Relaxed crystal structures

BiAsO3 (P41), relaxed in r2SCAN:
{"group": "P4_1", "cell": {"a": 5.038, "c": 11.578}, "sites": [["Bi", "4a", 0.7347, 0.7451, 0.625], ["As", "4a", 0.7624, 0.7582, 0.1254], ["O", "4a", 0.9937, 0.626, 0.0258], ["O", "4a", 0.5056, 0.8771, 0.0344], ["O", "4a", 0.634, 0.4351, 0.1693]]}

BiAsO3 (Pna21), relaxed in PBEsol:
{"group": "Pna2_1", "cell": {"a": 5.398, "b": 12.844, "c": 4.811}, "sites": [["Bi", "4a", 0.9168, 0.1219, 0.02], ["As", "4a", 0.898, 0.3635, 0.4229], ["O", "4a", 0.7576, 0.2683, 0.1951], ["O", "4a", 0.5755, 0.0632, 0.1852], ["O", "4a", 0.6055, 0.4362, 0.3923]]}

BiAsO3 (P41), relaxed in PBEsol:
{"group": "P4_1", "cell": {"a": 4.999, "c": 11.451}, "sites": [["Bi", "4a", 0.7415, 0.7416, 0.625], ["As", "4a", 0.7644, 0.7648, 0.135], ["O", "4a", 0.9971, 0.6286, 0.0333], ["O", "4a", 0.5104, 0.8882, 0.0396], ["O", "4a", 0.6309, 0.4357, 0.1778]]}

BiSbO3 (Pna21), relaxed in PBEsol:
{"group": "Pna2_1", "cell": {"a": 5.527, "b": 12.535, "c": 4.946}, "sites": [["Bi", "4a", 0.9338, 0.1266, 0.02], ["Sb", "4a", 0.9217, 0.3735, 0.4468], ["O", "4a", 0.7488, 0.2587, 0.2231], ["O", "4a", 0.5881, 0.0553, 0.1427], ["O", "4a", 0.5943, 0.4415, 0.3743]]}

BiSbO3 (P41), relaxed in PBEsol:
{"group": "P4_1", "cell": {"a": 5.189, "c": 11.464}, "sites": [["Bi", "4a", 0.7385, 0.7449, 0.625], ["Sb", "4a", 0.766, 0.7747, 0.1397], ["O", "4a", 0.9836, 0.6055, 0.0185], ["O", "4a", 0.4997, 0.9105, 0.0286], ["O", "4a", 0.6116, 0.4342, 0.18]]}

BiSbO3 (P21/c), relaxed in PBEsol:
{"group": "P2_1/c", "cell": {"a": 4.949, "b": 12.495, "c": 5.553, "beta": 90.02}, "sites": [["Bi", "4e", 0.025, 0.1285, 0.1838], ["Sb", "4e", 0.4535, 0.3765, 0.1681], ["O", "4e", 0.2262, 0.2612, -0.002], ["O", "4e", 0.1469, 0.0573, 0.8401], ["O", "4e", 0.3714, 0.4461, 0.8445]]}
